Tetragonal Ca3PbSe4 from first principles

Ca3PbSe4 was derived from Ca3SnSe4 (P4/mmm; itself a constructed crystal) by replacing Sn by Pb, then rearranging the Ca and Pb atoms into a pattern of space group I4/mmm.

How was it computed?
We optimised the atoms and lattice with plane-wave HSE06 in VASP, keeping the symmetry. For comparison we relaxed it with r2SCAN (VASP) and the machine-learned potential PET-OMat-S.

Computing times, on virtual CPUs of a shared Intel Xeon server
Method | k-points | One run
HSE06 (VASP) | 2×2×2 | 5.8 min on 6 CPUs
r2SCAN (VASP) | 4×4×4 | 2.8 min on 4 CPUs
revTPSS (VASP) | 4×4×4 | 8.4 min on 2 CPUs
TM (VASP) | 4×4×4 | 36 min on 2 CPUs
PET-OMat-S | n/a | under 1 s on 1 CPU
One run is the wall time to compute the 16-atom cell from scratch, at fixed geometry with those k-points, plus any analysis of its bands, orbitals and charges, which differs between methods. Semilocal runs correct the energies, forces and stresses of HSE06 (VASP) for a coarse k-mesh, and a single run's time leaves them out.

Spin-orbit coupling is left out of the properties listed below, though the crystal holds Pb. The HSE06 k-mesh is coarse, which can put its gap about 0.1 eV off.

Where are the atoms?
The crystal is tetragonal (I4/mmm). Its primitive cell in POSCAR format:
Ca3PbSe4
1.0
-4.2556 4.2556 0
-4.2556 -4.2556 0
4.2556 0 12.0114
Ca Pb Se
6 2 8
Direct
0 0 0
0.5 0.5 0
0.1264 0.6264 0.2528
0.3736 0.8736 0.7472
0.25 0.25 0.5
0.75 0.75 0.5
0.6242 0.1242 0.2485
0.8758 0.3758 0.7515
0.0038 0.5038 0.0076
0.4962 0.9962 0.9924
0.25 0.75 0.5
0.75 0.25 0.5
0.1253 0.1253 0.2505
0.6253 0.6253 0.2505
0.3747 0.3747 0.7495
0.8747 0.8747 0.7495

What does the calculation predict?
Method | Band gap (eV) | Formation energy (eV/atom) | Volume per atom (Å³) | Bulk modulus (GPa)
HSE06 | 1.96 | −1.801 | 27.19 | n/a
r2SCAN | 1.70 | −1.895 | 27.24 | n/a
PET-OMat-S | n/a | −1.649 | 27.52 | 49

In HSE06 the gap is direct in this ordered cell; the valence edge is mainly Se p and Pb s; the conduction edge is mainly Pb p.

What is known of its stability?
At 0 K, PET-OMat-S finds no imaginary vibration in a supercell of 64 atoms.